Relaxed structures from a DFT study of the reaction O-Zr(C5H5)(NMe2)2* + H2O → O-Zr(C5H5)(NMe2)(OH)* + HNMe2 (co-reactant's ligand exchange; following O-H* + ZrCp(NMe2)3 → O-Zr(C5H5)(NMe2)2* + HNMe2; the grafted Zr is bonded to two O of the surface) on hydroxylated monoclinic ZrO2(-111), with 4.5 bridging OH per nm²

They can include metastable forms and reference structures, such as a clean host or a free molecule. Learned potentials proposed many of the starting structures, and made any amorphous part.

A slab (C9H30N2O79Zr37), relaxed in r2SCAN+rVV10 with the first 45 atoms held:
157
Lattice="11.9703 0 0 -4.9808 11.1149 0 0 0 30" pbc="T T F"
H 0.136 2.003 6.001
H 6.455 5.707 6.001
H 0.808 9.414 6
H 7.439 2.71 6.131
H 1.79 6.416 6.131
H -3.862 10.115 6.135
O -0.314 2.757 6.399
O 6.005 6.461 6.4
O 0.357 10.167 6.4
O 7.946 3.331 6.665
O 2.297 7.037 6.664
O -3.355 10.739 6.665
O 10.665 0.424 7.316
O 5.014 4.129 7.315
O -0.636 7.834 7.316
O 4.15 0.677 7.63
O 8.146 0.699 7.563
Zr 9.684 2.355 7.648
O -1.501 4.382 7.631
O 2.496 4.404 7.561
Zr 4.033 6.059 7.648
O -3.154 8.109 7.562
O 4.819 8.087 7.63
Zr -1.617 9.764 7.648
Zr 3.741 2.632 8.046
Zr -1.91 6.337 8.046
Zr 4.411 10.042 8.046
Zr 6.226 0.108 8.101
Zr 0.575 3.813 8.1
Zr 6.894 7.518 8.101
O 1.75 2.014 8.175
O 8.07 5.719 8.178
O 2.42 9.424 8.178
Zr 0.501 0.4 8.405
Zr 6.821 4.106 8.405
Zr 1.17 7.811 8.405
O 5.89 2.14 8.743
O 0.24 5.845 8.743
O 6.559 9.55 8.743
O -0.659 2.231 9.026
O 5.661 5.936 9.027
O 0.01 9.641 9.027
O 8.57 3.07 9.241
O 2.919 6.775 9.241
O -2.731 10.48 9.24
O 3.782 2.991 9.983
O -1.858 6.69 9.993
O 4.468 10.426 9.989
O 6.677 0.184 10.308
O 1.022 3.894 10.319
O 7.353 7.579 10.326
O 0.25 0.321 10.542
O 6.566 4.019 10.538
O 0.916 7.725 10.542
Zr 5.559 2.024 10.841
Zr -0.093 5.734 10.849
Zr 6.213 9.455 10.879
O 4.926 7.875 11.049
O 4.247 0.466 11.082
O -1.396 4.167 11.097
Zr 0.406 9.741 11.147
Zr -0.271 2.33 11.178
Zr 6.042 6.027 11.164
Zr 2.975 7.262 11.248
Zr 8.617 3.529 11.278
Zr -2.683 10.943 11.265
O 9.75 1.738 11.409
O 4.072 5.442 11.369
O -1.567 9.131 11.396
Zr 8.46 0.158 11.595
Zr 2.776 3.873 11.573
Zr -2.879 7.561 11.575
O 1.786 1.854 11.899
O 8.111 5.531 11.92
O 2.487 9.292 11.87
O 7.301 1.984 12.067
O 1.642 5.701 12.112
O -4 9.398 12.085
O 4.558 2.995 12.399
O -1.081 6.637 12.444
O 5.258 10.373 12.469
O -0.259 2.721 13.238
O 6.059 6.404 13.194
O 0.451 10.117 13.156
O 3.322 7.34 13.382
O 8.925 3.57 13.55
O -2.374 11.03 13.495
O 8.175 0.078 13.708
O 2.424 3.741 13.675
O -3.229 7.433 13.665
Zr 1.507 1.745 14.034
Zr 7.799 5.44 14.047
Zr 2.194 9.178 14.002
Zr 2.128 5.794 14.315
O 0.941 7.596 14.338
Zr -3.604 9.392 14.336
O 5.661 1.425 14.372
Zr 7.65 2.011 14.371
Zr 4.536 3.247 14.356
Zr -1.064 7.018 14.379
O 0.279 0.144 14.495
O 6.57 3.844 14.537
Zr 5.247 10.671 14.532
O 6.369 8.842 14.603
Zr -0.604 10.966 14.717
Zr -1.257 3.635 14.836
O 4.155 5.213 14.789
Zr 4.949 7.239 14.766
O -1.496 8.973 14.818
O 0.188 5.222 14.852
O -2.322 5.475 15.044
O 3.95 9.147 15.092
O 9.79 1.659 15.205
O 3.281 1.768 15.17
O 0.532 2.671 15.738
O 1.176 10.114 15.688
O 6.74 6.382 15.753
O 3.004 6.834 16.042
H 7.301 7.065 16.148
H 1.664 10.845 16.11
H 1.08 3.334 16.168
O 7.485 1.541 16.338
H 2.532 7.595 16.399
O -3.488 9.135 16.422
H 0.495 0.182 16.821
H -2.244 10.081 16.821
O -1.516 10.788 16.825
H 7.68 9.27 16.931
H 3.032 0.524 16.971
H 8.032 4.266 17.006
N 5.412 10.77 16.973
N 10.047 3.579 17.217
H 5.939 8.716 17.183
Zr 9.156 1.484 17.321
H 9.219 5.54 17.259
H -0.483 1.439 17.42
C 11.595 0.339 17.459
C 8.953 4.518 17.538
H 4.252 9.089 17.468
H -0.366 4.968 17.63
C 5.26 9.469 17.615
H 0.028 3.286 18.024
C -0.774 4.022 18.018
H 11.836 0.064 18.491
H 6.318 0.643 18.632
H 8.738 4.512 18.612
H 5.472 9.514 18.69
C 7.273 0.914 19.055
H -1.063 4.208 19.059
H 7.124 3.118 19.209
H 3.314 10.074 19.219
C 8.331 0.031 19.327
C 7.709 2.221 19.339
C 9.427 0.791 19.811
C 9.04 2.145 19.819
H 10.376 0.402 20.146
H 9.643 2.972 20.159

A slab (C9H30N2O79Zr37), relaxed in r2SCAN+rVV10 with the first 45 atoms held:
157
Lattice="11.9703 0 0 -4.9808 11.1149 0 0 0 30" pbc="T T F"
H 0.136 2.003 6.001
H 6.455 5.707 6.001
H 0.808 9.414 6
H 7.439 2.71 6.131
H 1.79 6.416 6.131
H -3.862 10.115 6.135
O -0.314 2.757 6.399
O 6.005 6.461 6.4
O 0.357 10.167 6.4
O 7.946 3.331 6.665
O 2.297 7.037 6.664
O -3.355 10.739 6.665
O 10.665 0.424 7.316
O 5.014 4.129 7.315
O -0.636 7.834 7.316
O 4.15 0.677 7.63
O 8.146 0.699 7.563
Zr 9.684 2.355 7.648
O -1.501 4.382 7.631
O 2.496 4.404 7.561
Zr 4.033 6.059 7.648
O -3.154 8.109 7.562
O 4.819 8.087 7.63
Zr -1.617 9.764 7.648
Zr 3.741 2.632 8.046
Zr -1.91 6.337 8.046
Zr 4.411 10.042 8.046
Zr 6.226 0.108 8.101
Zr 0.575 3.813 8.1
Zr 6.894 7.518 8.101
O 1.75 2.014 8.175
O 8.07 5.719 8.178
O 2.42 9.424 8.178
Zr 0.501 0.4 8.405
Zr 6.821 4.106 8.405
Zr 1.17 7.811 8.405
O 5.89 2.14 8.743
O 0.24 5.845 8.743
O 6.559 9.55 8.743
O -0.659 2.231 9.026
O 5.661 5.936 9.027
O 0.01 9.641 9.027
O 8.57 3.07 9.241
O 2.919 6.775 9.241
O -2.731 10.48 9.24
O 3.782 2.987 9.983
O -1.859 6.687 9.991
O 4.465 10.424 9.99
O 6.676 0.184 10.308
O 1.022 3.89 10.319
O 7.35 7.578 10.326
O 0.251 0.321 10.541
O 6.567 4.019 10.538
O 0.917 7.726 10.541
Zr 5.561 2.023 10.841
Zr -0.091 5.732 10.845
Zr 6.209 9.459 10.884
O 4.247 0.465 11.088
O -1.394 4.167 11.101
O 4.925 7.876 11.054
Zr 0.406 9.741 11.144
Zr -0.272 2.328 11.179
Zr 6.042 6.027 11.166
Zr 2.974 7.262 11.248
Zr 8.617 3.533 11.28
Zr -2.683 10.938 11.265
O 9.747 1.743 11.406
O 4.071 5.442 11.366
O -1.566 9.128 11.393
Zr 8.464 0.16 11.599
Zr 2.777 3.872 11.572
Zr -2.882 7.561 11.571
O 1.787 1.847 11.902
O 8.111 5.533 11.925
O 2.482 9.294 11.875
O 7.302 1.987 12.07
O 1.641 5.7 12.108
O -4 9.397 12.085
O 4.562 2.998 12.398
O -1.08 6.638 12.433
O 5.259 10.391 12.465
O -0.263 2.705 13.243
O 6.055 6.394 13.195
O 0.437 10.11 13.16
O 3.318 7.339 13.381
O -2.375 11.011 13.503
O 8.926 3.577 13.556
O 8.171 0.077 13.713
O 2.423 3.74 13.669
O -3.218 7.437 13.658
Zr 1.505 1.738 14.031
Zr 2.192 9.176 14.004
Zr 7.792 5.451 14.06
Zr 2.13 5.791 14.311
O 0.942 7.595 14.335
Zr -3.628 9.384 14.347
O 5.658 1.422 14.375
Zr 7.652 2.014 14.372
Zr 4.538 3.25 14.353
Zr -1.056 7.01 14.365
O 0.291 0.135 14.541
O 6.571 3.847 14.548
O 6.346 8.844 14.541
Zr 5.241 10.666 14.551
Zr -0.605 10.96 14.71
Zr -1.26 3.635 14.842
O 0.183 5.224 14.842
O 4.154 5.212 14.786
Zr 4.946 7.24 14.773
O -1.493 8.957 14.88
O -2.322 5.483 15.057
O 3.939 9.143 15.093
O 9.792 1.662 15.205
O 3.279 1.774 15.165
O 0.549 2.689 15.723
O 6.741 6.422 15.747
O 1.158 10.115 15.7
O 2.997 6.825 16.04
H 7.25 7.162 16.128
H 1.658 10.847 16.11
H 1.088 3.335 16.187
O 7.488 1.534 16.331
H 2.528 7.584 16.405
O -3.62 8.907 16.414
H -2.824 8.411 16.633
O -1.644 10.883 16.82
H 2.932 0.648 16.851
H -2.376 10.222 16.853
H -0.235 1.254 16.975
H 8.105 4.34 17.046
N 5.379 10.746 16.962
H -4.482 10.795 17.136
N 10.083 3.55 17.228
H 6.032 8.762 17.239
Zr 9.153 1.47 17.322
H 9.351 5.549 17.326
C 11.598 0.268 17.433
H 4.279 9.01 17.439
C 9.039 4.532 17.581
C 5.26 9.443 17.618
H -0.21 4.79 17.67
C -0.714 3.887 18.048
H 0.011 3.075 18.067
H 11.624 0.353 18.528
H 6.282 0.692 18.575
H 8.828 4.508 18.655
H 5.419 9.522 18.701
C 7.235 0.932 19.022
H -1.004 4.099 19.083
H 7.137 3.138 19.2
H 3.232 10.065 19.168
C 8.266 0.019 19.299
C 7.697 2.225 19.328
C 9.368 0.746 19.817
C 9.017 2.109 19.833
H 10.297 0.326 20.17
H 9.633 2.915 20.198

A slab (C9H30N2O79Zr37), relaxed in r2SCAN+rVV10 with the first 45 atoms held:
157
Lattice="11.9703 0 0 -4.9808 11.1149 0 0 0 30" pbc="T T F"
H 0.136 2.003 6.001
H 6.455 5.707 6.001
H 0.808 9.414 6
H 7.439 2.71 6.131
H 1.79 6.416 6.131
H -3.862 10.115 6.135
O -0.314 2.757 6.399
O 6.005 6.461 6.4
O 0.357 10.167 6.4
O 7.946 3.331 6.665
O 2.297 7.037 6.664
O -3.355 10.739 6.665
O 10.665 0.424 7.316
O 5.014 4.129 7.315
O -0.636 7.834 7.316
O 4.15 0.677 7.63
O 8.146 0.699 7.563
Zr 9.684 2.355 7.648
O -1.501 4.382 7.631
O 2.496 4.404 7.561
Zr 4.033 6.059 7.648
O -3.154 8.109 7.562
O 4.819 8.087 7.63
Zr -1.617 9.764 7.648
Zr 3.741 2.632 8.046
Zr -1.91 6.337 8.046
Zr 4.411 10.042 8.046
Zr 6.226 0.108 8.101
Zr 0.575 3.813 8.1
Zr 6.894 7.518 8.101
O 1.75 2.014 8.175
O 8.07 5.719 8.178
O 2.42 9.424 8.178
Zr 0.501 0.4 8.405
Zr 6.821 4.106 8.405
Zr 1.17 7.811 8.405
O 5.89 2.14 8.743
O 0.24 5.845 8.743
O 6.559 9.55 8.743
O -0.659 2.231 9.026
O 5.661 5.936 9.027
O 0.01 9.641 9.027
O 8.57 3.07 9.241
O 2.919 6.775 9.241
O -2.731 10.48 9.24
O 3.781 2.985 9.985
O -1.856 6.689 9.993
O 4.464 10.426 9.987
O 6.676 0.185 10.307
O 1.022 3.891 10.322
O 7.349 7.574 10.323
O 0.249 0.323 10.54
O 6.567 4.018 10.539
O 0.918 7.725 10.541
Zr 5.56 2.022 10.841
Zr -0.093 5.735 10.851
Zr 6.21 9.457 10.882
O 4.249 0.465 11.093
O -1.396 4.171 11.103
O 4.925 7.874 11.057
Zr 0.409 9.74 11.138
Zr -0.272 2.329 11.179
Zr 6.044 6.026 11.165
Zr 2.976 7.258 11.247
Zr 8.616 3.536 11.282
Zr -2.688 10.937 11.265
O 9.746 1.746 11.406
O 4.07 5.438 11.365
O -1.561 9.131 11.395
Zr 8.465 0.161 11.597
Zr 2.775 3.869 11.576
Zr -2.88 7.565 11.571
O 1.786 1.847 11.905
O 8.112 5.538 11.926
O 2.486 9.291 11.87
O 7.301 1.986 12.076
O 1.641 5.698 12.114
O -4.002 9.395 12.071
O 4.562 2.994 12.402
O -1.069 6.65 12.447
O 5.253 10.397 12.456
O -0.262 2.713 13.24
O 6.051 6.382 13.194
O 0.451 10.113 13.157
O 3.314 7.333 13.384
O -2.383 11.003 13.492
O 8.924 3.579 13.555
O 8.171 0.075 13.715
O 2.423 3.734 13.677
O -3.2 7.448 13.653
Zr 1.5 1.732 14.038
Zr 2.204 9.166 13.999
Zr 7.788 5.455 14.063
Zr 2.125 5.79 14.314
O 5.666 1.421 14.385
Zr 7.658 2.017 14.371
Zr 4.535 3.242 14.356
Zr -1.07 7.033 14.383
O 0.935 7.606 14.351
Zr -3.644 9.377 14.371
O 0.275 0.138 14.523
O 6.328 8.838 14.493
Zr 5.238 10.661 14.54
O 6.572 3.843 14.555
Zr -0.618 10.963 14.668
Zr -1.256 3.648 14.833
O 0.176 5.241 14.844
O 4.151 5.202 14.793
Zr 4.953 7.232 14.777
O -1.5 9.003 14.948
O -2.322 5.489 15.049
O 3.942 9.137 15.096
O 3.279 1.741 15.165
O 9.789 1.671 15.204
O 0.543 2.696 15.714
O 6.748 6.431 15.737
O 1.205 10.113 15.714
O 2.997 6.822 16.044
H 1.728 10.882 16.021
H 7.289 7.168 16.105
H 1.091 3.309 16.209
O 7.496 1.509 16.341
O -3.763 8.757 16.336
H 2.535 7.59 16.398
H -2.894 8.734 16.749
H -0.2 1.24 16.976
N 5.394 10.75 16.958
O -0.979 10.97 16.987
H 8.117 4.347 17.055
H -4.455 10.773 17.093
N 10.099 3.561 17.22
H 6.005 8.751 17.229
H 3.986 0.776 17.275
Zr 9.179 1.477 17.311
H 9.363 5.56 17.306
H -0.138 10.571 17.26
C 11.633 0.247 17.417
H 4.258 9.038 17.439
C 9.059 4.545 17.576
H -0.178 4.789 17.634
C 5.25 9.448 17.613
C -0.692 3.899 18.03
H 0.022 3.078 18.067
H 11.677 0.312 18.513
H 6.305 0.796 18.637
H 8.863 4.531 18.653
H 5.418 9.522 18.695
C 7.275 0.993 19.064
H -0.979 4.137 19.061
H 3.211 10.092 19.163
C 8.279 0.042 19.306
H 7.248 3.198 19.267
C 7.784 2.267 19.369
C 9.415 0.729 19.804
C 9.11 2.102 19.84
H 10.338 0.276 20.129
H 9.761 2.885 20.196

A slab (C9H30N2O79Zr37), relaxed in r2SCAN+rVV10 with the first 45 atoms held:
157
Lattice="11.9703 0 0 -4.9808 11.1149 0 0 0 30" pbc="T T F"
H 0.136 2.003 6.001
H 6.455 5.707 6.001
H 0.808 9.414 6
H 7.439 2.71 6.131
H 1.79 6.416 6.131
H -3.862 10.115 6.135
O -0.314 2.757 6.399
O 6.005 6.461 6.4
O 0.357 10.167 6.4
O 7.946 3.331 6.665
O 2.297 7.037 6.664
O -3.355 10.739 6.665
O 10.665 0.424 7.316
O 5.014 4.129 7.315
O -0.636 7.834 7.316
O 4.15 0.677 7.63
O 8.146 0.699 7.563
Zr 9.684 2.355 7.648
O -1.501 4.382 7.631
O 2.496 4.404 7.561
Zr 4.033 6.059 7.648
O -3.154 8.109 7.562
O 4.819 8.087 7.63
Zr -1.617 9.764 7.648
Zr 3.741 2.632 8.046
Zr -1.91 6.337 8.046
Zr 4.411 10.042 8.046
Zr 6.226 0.108 8.101
Zr 0.575 3.813 8.1
Zr 6.894 7.518 8.101
O 1.75 2.014 8.175
O 8.07 5.719 8.178
O 2.42 9.424 8.178
Zr 0.501 0.4 8.405
Zr 6.821 4.106 8.405
Zr 1.17 7.811 8.405
O 5.89 2.14 8.743
O 0.24 5.845 8.743
O 6.559 9.55 8.743
O -0.659 2.231 9.026
O 5.661 5.936 9.027
O 0.01 9.641 9.027
O 8.57 3.07 9.241
O 2.919 6.775 9.241
O -2.731 10.48 9.24
O 3.783 2.992 9.983
O -1.859 6.692 9.992
O 4.468 10.427 9.989
O 6.677 0.183 10.309
O 1.024 3.895 10.319
O 7.352 7.577 10.325
O 0.249 0.321 10.543
O 6.567 4.019 10.538
O 0.917 7.725 10.543
Zr 5.56 2.024 10.842
Zr -0.092 5.734 10.846
Zr 6.212 9.455 10.879
O 4.925 7.874 11.047
O 4.247 0.466 11.084
O -1.397 4.168 11.091
Zr 0.405 9.743 11.15
Zr -0.27 2.331 11.177
Zr 6.042 6.028 11.164
Zr 2.974 7.262 11.248
Zr 8.619 3.53 11.278
Zr -2.685 10.943 11.264
O 9.751 1.737 11.415
O 4.073 5.442 11.371
O -1.566 9.131 11.397
Zr 8.461 0.156 11.596
Zr 2.776 3.873 11.575
Zr -2.881 7.562 11.575
O 1.788 1.855 11.896
O 8.111 5.532 11.92
O 2.486 9.291 11.872
O 7.303 1.985 12.068
O 1.642 5.702 12.113
O -4.001 9.395 12.08
O 4.561 2.996 12.401
O -1.083 6.636 12.438
O 5.253 10.362 12.47
O -0.257 2.735 13.233
O 6.061 6.41 13.195
O 0.46 10.131 13.16
O 3.321 7.342 13.384
O 8.93 3.576 13.548
O -2.377 11.021 13.486
O 8.177 0.079 13.712
O 2.427 3.743 13.675
O -3.231 7.434 13.668
Zr 1.507 1.744 14.03
Zr 7.801 5.441 14.047
Zr 2.197 9.179 14.002
Zr 2.132 5.793 14.316
Zr -3.6 9.399 14.337
O 5.67 1.426 14.375
Zr 7.658 2.016 14.369
Zr 4.536 3.243 14.358
Zr -1.062 7.017 14.369
O 0.945 7.602 14.35
O 0.269 0.148 14.46
O 6.573 3.845 14.534
Zr 5.251 10.673 14.535
O 6.38 8.842 14.632
Zr -0.613 10.99 14.708
Zr -1.249 3.641 14.835
O 0.189 5.229 14.848
O 4.158 5.212 14.789
Zr 4.951 7.239 14.768
O -1.487 8.97 14.798
O -2.321 5.479 15.048
O 3.282 1.745 15.138
O 3.953 9.146 15.094
O 9.793 1.664 15.203
O 0.528 2.669 15.725
O 1.186 10.117 15.714
O 6.734 6.371 15.759
O 3.013 6.833 16.046
H 1.685 10.873 16.082
H 1.095 3.266 16.218
H 7.281 7.051 16.175
O 7.49 1.534 16.333
H 2.547 7.601 16.395
O -3.422 9.299 16.426
H 0.48 0.33 16.777
H -2.09 10.104 16.858
O -1.231 10.643 16.91
H 8.031 4.261 17.014
H -4.205 9.477 16.95
N 5.432 10.784 16.972
H -0.546 10.004 17.15
N 10.052 3.585 17.218
H 6.009 8.749 17.203
Zr 9.163 1.486 17.318
H 9.215 5.541 17.257
H 4.302 9.076 17.445
C 11.604 0.372 17.462
C 8.955 4.518 17.541
H -0.527 1.465 17.551
H -0.368 4.984 17.62
C 5.297 9.481 17.616
H 0.038 3.307 18.022
C -0.769 4.038 18.013
H 11.906 0.022 18.454
H 6.314 0.697 18.637
H 8.746 4.515 18.616
H 5.479 9.535 18.696
C 7.278 0.936 19.058
H -1.056 4.226 19.055
H 7.165 3.137 19.25
H 3.291 10.076 19.175
C 8.323 0.03 19.305
C 7.738 2.23 19.358
C 9.435 0.764 19.793
C 9.072 2.124 19.824
H 10.382 0.355 20.109
H 9.694 2.936 20.169

A slab (C9H28N2O78Zr37), relaxed in r2SCAN+rVV10 with the first 45 atoms held:
154
Lattice="11.9703 0 0 -4.9808 11.1149 0 0 0 30" pbc="T T F"
H 0.136 2.003 6.001
H 6.455 5.707 6.001
H 0.808 9.414 6
H 7.439 2.71 6.131
H 1.79 6.416 6.131
H -3.862 10.115 6.135
O -0.314 2.757 6.399
O 6.005 6.461 6.4
O 0.357 10.167 6.4
O 7.946 3.331 6.665
O 2.297 7.037 6.664
O -3.355 10.739 6.665
O 10.665 0.424 7.316
O 5.014 4.129 7.315
O -0.636 7.834 7.316
O 4.15 0.677 7.63
O 8.146 0.699 7.563
Zr 9.684 2.355 7.648
O -1.501 4.382 7.631
O 2.496 4.404 7.561
Zr 4.033 6.059 7.648
O -3.154 8.109 7.562
O 4.819 8.087 7.63
Zr -1.617 9.764 7.648
Zr 3.741 2.632 8.046
Zr -1.91 6.337 8.046
Zr 4.411 10.042 8.046
Zr 6.226 0.108 8.101
Zr 0.575 3.813 8.1
Zr 6.894 7.518 8.101
O 1.75 2.014 8.175
O 8.07 5.719 8.178
O 2.42 9.424 8.178
Zr 0.501 0.4 8.405
Zr 6.821 4.106 8.405
Zr 1.17 7.811 8.405
O 5.89 2.14 8.743
O 0.24 5.845 8.743
O 6.559 9.55 8.743
O -0.659 2.231 9.026
O 5.661 5.936 9.027
O 0.01 9.641 9.027
O 8.57 3.07 9.241
O 2.919 6.775 9.241
O -2.731 10.48 9.24
O 3.79 3.01 9.975
O -1.865 6.691 9.994
O 4.471 10.425 9.998
O 6.688 0.178 10.314
O 1.018 3.903 10.306
O 7.357 7.593 10.343
O 0.244 0.316 10.546
O 6.569 4.021 10.541
O 0.916 7.729 10.544
Zr 5.567 2.023 10.838
Zr -0.095 5.734 10.838
Zr 6.211 9.458 10.891
O 4.251 0.468 11.039
O 4.919 7.875 11.027
O -1.404 4.164 11.082
Zr -0.274 2.336 11.171
Zr 6.041 6.036 11.164
Zr 0.396 9.747 11.159
Zr -2.679 10.96 11.244
Zr 8.617 3.523 11.285
Zr 2.971 7.267 11.253
O 9.754 1.726 11.429
O 4.081 5.45 11.384
O -1.574 9.13 11.384
Zr 8.462 0.145 11.612
Zr 2.776 3.882 11.557
Zr -2.878 7.565 11.594
O 1.785 1.882 11.856
O 8.106 5.528 11.929
O 2.469 9.294 11.896
O 7.301 1.976 12.073
O 1.639 5.702 12.103
O -3.992 9.411 12.129
O 4.552 2.981 12.388
O -1.091 6.618 12.436
O 5.241 10.312 12.497
O -0.239 2.765 13.223
O 6.076 6.479 13.197
O 0.42 10.126 13.175
O 3.314 7.336 13.382
O -2.322 11.074 13.38
O 8.934 3.558 13.554
O 8.174 0.079 13.735
O 2.437 3.753 13.659
O -3.234 7.441 13.689
Zr 1.536 1.766 13.99
Zr 7.813 5.447 14.047
Zr 2.169 9.183 14.015
O 0.26 0.185 14.34
Zr 4.546 3.247 14.342
Zr 2.139 5.793 14.314
O 0.945 7.588 14.35
Zr -3.544 9.49 14.306
O 5.649 1.417 14.41
Zr 7.63 2.008 14.374
Zr -1.057 6.973 14.368
O 6.568 3.853 14.488
Zr 5.27 10.681 14.571
Zr -1.241 3.615 14.837
O 4.168 5.228 14.778
Zr 4.959 7.233 14.775
O -1.483 8.903 14.767
O 6.512 8.892 14.845
Zr -0.695 10.955 14.752
O 0.197 5.203 14.86
O 3.982 9.12 15.04
O -2.327 5.45 15.061
O 9.815 1.645 15.226
O 3.288 1.79 15.152
O 0.551 2.619 15.712
O 1.102 10.122 15.737
O 6.707 6.313 15.771
O 3.01 6.826 16.047
O -2.561 10.555 16.014
H 1.602 10.868 16.116
H 1.104 3.221 16.217
H 7.211 7.001 16.22
H 2.03 0.244 16.375
O 7.493 1.596 16.355
H 2.53 7.577 16.415
H -0.059 0.988 16.926
N 5.313 10.728 16.995
H 8.231 4.474 17.125
N 10.15 3.547 17.249
H 5.753 8.686 17.248
H -4.575 10.429 17.215
Zr 9.155 1.51 17.334
C 11.616 0.069 17.443
H -2.401 5.59 17.382
H 4.043 9.105 17.452
C 9.189 4.595 17.637
C 5.059 9.445 17.64
H -0.031 4.631 17.661
H 0.039 2.904 18.067
C -0.609 3.779 18.051
H 11.654 0.23 18.53
H 6.256 0.897 18.636
H 9.007 4.577 18.717
H 5.226 9.494 18.723
C 7.227 1.082 19.068
H -0.864 4.024 19.088
H 7.256 3.29 19.235
H 3.106 10.164 19.215
C 8.208 0.113 19.334
C 7.767 2.348 19.358
C 9.359 0.778 19.828
C 9.085 2.158 19.845
H 10.269 0.309 20.17
H 9.751 2.929 20.198

A slab (C7H23NO79Zr37), relaxed in r2SCAN+rVV10 with the first 45 atoms held:
147
Lattice="11.9703 0 0 -4.9808 11.1149 0 0 0 30" pbc="T T F"
H 0.136 2.003 6.001
H 6.455 5.707 6.001
H 0.808 9.414 6
H 7.439 2.71 6.131
H 1.79 6.416 6.131
H -3.862 10.115 6.135
O -0.314 2.757 6.399
O 6.005 6.461 6.4
O 0.357 10.167 6.4
O 7.946 3.331 6.665
O 2.297 7.037 6.664
O -3.355 10.739 6.665
O 10.665 0.424 7.316
O 5.014 4.129 7.315
O -0.636 7.834 7.316
O 4.15 0.677 7.63
O 8.146 0.699 7.563
Zr 9.684 2.355 7.648
O -1.501 4.382 7.631
O 2.496 4.404 7.561
Zr 4.033 6.059 7.648
O -3.154 8.109 7.562
O 4.819 8.087 7.63
Zr -1.617 9.764 7.648
Zr 3.741 2.632 8.046
Zr -1.91 6.337 8.046
Zr 4.411 10.042 8.046
Zr 6.226 0.108 8.101
Zr 0.575 3.813 8.1
Zr 6.894 7.518 8.101
O 1.75 2.014 8.175
O 8.07 5.719 8.178
O 2.42 9.424 8.178
Zr 0.501 0.4 8.405
Zr 6.821 4.106 8.405
Zr 1.17 7.811 8.405
O 5.89 2.14 8.743
O 0.24 5.845 8.743
O 6.559 9.55 8.743
O -0.659 2.231 9.026
O 5.661 5.936 9.027
O 0.01 9.641 9.027
O 8.57 3.07 9.241
O 2.919 6.775 9.241
O -2.731 10.48 9.24
O 3.792 3.014 9.978
O -1.86 6.696 9.994
O 4.469 10.433 9.989
O 6.687 0.181 10.312
O 1.022 3.907 10.31
O 7.356 7.588 10.332
O 0.242 0.316 10.544
O 6.57 4.023 10.542
O 0.916 7.729 10.545
Zr 5.566 2.026 10.84
Zr -0.093 5.735 10.842
Zr 6.218 9.45 10.87
O 4.252 0.468 11.035
O 4.918 7.872 11.017
O -1.407 4.167 11.067
Zr -0.272 2.337 11.169
Zr 6.04 6.036 11.163
Zr 0.393 9.748 11.166
Zr -2.68 10.962 11.246
Zr 8.617 3.528 11.287
Zr 2.971 7.27 11.255
O 9.757 1.726 11.45
O 4.081 5.45 11.393
O -1.568 9.13 11.394
Zr 8.448 0.148 11.598
Zr 2.776 3.881 11.565
Zr -2.877 7.564 11.589
O 1.791 1.881 11.855
O 8.105 5.539 11.926
O 2.459 9.297 11.9
O 7.298 1.98 12.078
O 1.643 5.706 12.111
O -3.992 9.402 12.102
O 4.557 2.974 12.401
O -1.088 6.618 12.444
O 5.213 10.281 12.462
O -0.211 2.821 13.204
O 6.08 6.481 13.197
O 0.421 10.147 13.189
O 3.321 7.355 13.388
O -2.301 11.071 13.38
O 8.928 3.593 13.543
O 8.169 0.075 13.725
O 2.442 3.752 13.67
O -3.221 7.455 13.687
Zr 1.538 1.763 13.994
Zr 7.814 5.459 14.049
Zr 2.178 9.197 14.031
O 0.243 0.182 14.16
Zr 2.143 5.798 14.317
O 0.949 7.599 14.349
Zr -3.56 9.493 14.298
Zr 7.642 2.014 14.393
Zr 4.552 3.247 14.353
Zr -1.054 6.997 14.376
O 5.663 1.42 14.466
O 6.579 3.855 14.512
Zr 5.283 10.683 14.482
Zr -1.234 3.641 14.802
O 4.172 5.231 14.774
Zr 4.956 7.243 14.775
O -1.486 8.925 14.818
O 6.5 8.897 14.828
Zr -0.705 10.958 14.763
O 0.207 5.212 14.869
O 9.81 1.67 15.107
O -2.322 5.475 15.07
O 3.988 9.137 15.089
O 3.288 1.784 15.154
O 0.493 2.539 15.72
O 6.706 6.333 15.775
O 1.097 10.122 15.751
O 3.027 6.834 16.049
O -2.742 10.555 16.005
H 1.605 10.861 16.131
H 7.216 7.024 16.211
H 1.058 3.09 16.269
H 1.75 0.183 16.38
O 7.594 1.582 16.393
H 2.57 7.597 16.421
O 5.582 10.964 16.667
H 8.127 4.266 17.039
Zr 9.344 1.469 17.225
N 10.129 3.548 17.2
H 5.715 10.174 17.193
H 9.322 5.506 17.403
C 9.046 4.466 17.596
H -0.103 4.729 17.566
C -0.656 3.884 18
H 0.024 3.034 18.083
H 6.88 0.037 18.71
H 8.822 4.366 18.665
H 4.206 9.825 18.898
H -0.94 4.178 19.016
C 7.818 0.446 19.056
C 4.062 10.87 19.133
C 8.046 1.783 19.438
H 7.307 2.569 19.451
C 10.036 0.663 19.578
H 11.08 0.438 19.738
C 9.414 1.913 19.773
H 9.896 2.809 20.131
